Relaxed structures: I41/amd Sn(110) on Im-3m V(100)

6 cells of Sn(110) on 9 of V(100), with [1-11] along [001]; the film is strained by +3.5% and −2.1% in the plane and −0.4% along its normal. The learned potential PET-MAD placed the film on the substrate, for up to three pairs of terminations. DFT then relaxed up to 6 Å on each side of the interface, with the rest of the substrate held and the rest of the film rigid, and the same atoms of each slab alone.

The interface (Sn36V72), relaxed in r2SCAN+rVV10:
108
Lattice="-8.9367 0 0 -2.9789 -8.9367 0 0 0 35.84" pbc="T T F"
V -10.429 -7.455 6.801
V -7.45 -7.455 6.801
V -4.471 -7.455 6.801
V -7.45 -4.476 6.801
V -4.471 -4.476 6.801
V -1.492 -4.476 6.801
V -7.45 -1.497 6.801
V -4.471 -1.497 6.801
V -1.492 -1.497 6.801
V -8.937 -5.963 8.137
V -5.958 -5.963 8.137
V -2.98 -5.963 8.137
V -8.937 -2.984 8.137
V -5.958 -2.984 8.137
V -2.98 -2.984 8.137
V -8.937 -0.006 8.137
V -5.959 -0.006 8.137
V -2.98 -0.006 8.137
V -10.427 -7.45 9.635
V -7.448 -7.45 9.635
V -4.469 -7.45 9.635
V -7.448 -4.471 9.635
V -4.469 -4.471 9.635
V -1.49 -4.471 9.635
V -7.448 -1.492 9.635
V -4.469 -1.492 9.635
V -1.49 -1.492 9.635
V -8.937 -5.959 11.161
V -5.958 -5.959 11.161
V -2.979 -5.959 11.161
V -8.937 -2.981 11.161
V -5.958 -2.981 11.161
V -2.979 -2.981 11.161
V -5.958 -0.002 11.161
V -2.979 -0.002 11.161
V 0 -0.002 11.161
V -4.478 -7.455 12.629
V -10.423 -7.449 12.597
V -7.436 -7.445 12.643
V -7.453 -4.478 12.601
V -4.47 -4.468 12.565
V -1.488 -4.457 12.602
V -7.455 -1.486 12.596
V -4.463 -1.48 12.629
V -1.504 -1.491 12.643
V -8.893 -8.932 14.124
V -3.032 -8.935 14.124
V -8.902 -5.962 14.146
V -5.961 -5.981 14.127
V -2.988 -5.958 14.074
V -8.979 -2.968 14.147
V -5.958 -2.972 14.074
V -2.984 -2.95 14.129
V -5.962 -8.934 14.213
V -10.424 -7.438 15.523
V -4.474 -4.463 15.498
V -7.463 -1.487 15.524
V -7.476 -4.492 15.612
V -10.411 -4.434 15.614
V -7.453 -7.452 15.712
V -4.465 -7.435 15.655
V -4.485 -1.493 15.656
V -1.497 -1.474 15.713
V -2.865 -5.848 16.865
V -6.089 -3.076 16.862
V -9.088 -6.054 17.034
V -5.845 -5.812 17.002
V -3.109 -3.11 17.006
V -8.807 -2.866 17.035
V -11.687 -8.895 17.053
V -5.969 -8.929 17.052
V -6.201 -0.024 17.051
Sn -4.212 -7.277 18.693
Sn -4.745 -1.646 18.696
Sn -7.494 -7.436 18.795
Sn -1.455 -1.484 18.792
Sn -1.587 -4.546 18.927
Sn -7.367 -4.386 18.916
Sn -7.455 -0.032 19.614
Sn -3.882 -3.139 21.039
Sn -9.532 -6.534 21.116
Sn -5.031 -5.838 21.073
Sn -8.324 -2.464 21.114
Sn -2.973 -0.015 21.07
Sn -2.793 -6.002 23.039
Sn -7.254 -5.935 23.027
Sn -1.674 -3.008 23.019
Sn -6.122 -2.94 23.027
Sn -5.269 -0.017 23.045
Sn -3.667 -8.931 23.05
Sn -9.91 -7.427 25.067
Sn -5.441 -7.427 25.067
Sn -8.917 -4.448 25.067
Sn -4.448 -4.448 25.067
Sn -7.924 -1.469 25.067
Sn -3.455 -1.469 25.067
Sn -7.678 -7.435 27.211
Sn -3.21 -7.435 27.211
Sn -6.686 -4.456 27.211
Sn -2.217 -4.456 27.211
Sn -5.693 -1.477 27.211
Sn -1.224 -1.477 27.211
Sn -10.398 -8.914 29.14
Sn -5.93 -8.914 29.14
Sn -9.405 -5.935 29.14
Sn -4.937 -5.935 29.14
Sn -8.412 -2.956 29.14
Sn -3.944 -2.956 29.14

The strained slab of I41/amd Sn(110) alone (Sn36), relaxed in r2SCAN+rVV10:
36
Lattice="-8.9367 0 0 -2.9789 -8.9367 0 0 0 24" pbc="T T F"
Sn -7.214 -6.899 6.911
Sn -2.748 -6.9 6.91
Sn -6.221 -3.92 6.911
Sn -1.753 -3.921 6.91
Sn -5.229 -0.94 6.912
Sn -0.762 -0.941 6.911
Sn -9.313 -5.999 8.83
Sn -4.844 -5.998 8.831
Sn -8.319 -3.02 8.831
Sn -3.85 -3.019 8.832
Sn -7.327 -0.041 8.832
Sn -2.858 -0.04 8.832
Sn -7.937 -8.504 10.949
Sn -3.469 -8.504 10.949
Sn -6.945 -5.525 10.947
Sn -2.476 -5.525 10.947
Sn -5.952 -2.546 10.948
Sn -1.483 -2.546 10.947
Sn -9.926 -7.43 13.006
Sn -5.458 -7.43 13.006
Sn -8.933 -4.451 13.006
Sn -4.465 -4.451 13.006
Sn -7.94 -1.472 13.006
Sn -3.472 -1.472 13.006
Sn -7.695 -7.438 15.15
Sn -3.227 -7.438 15.15
Sn -6.702 -4.459 15.15
Sn -2.234 -4.459 15.15
Sn -5.709 -1.48 15.15
Sn -1.241 -1.48 15.15
Sn -10.415 -8.917 17.079
Sn -5.947 -8.917 17.079
Sn -9.422 -5.938 17.079
Sn -4.954 -5.938 17.079
Sn -8.429 -2.959 17.079
Sn -3.961 -2.959 17.079
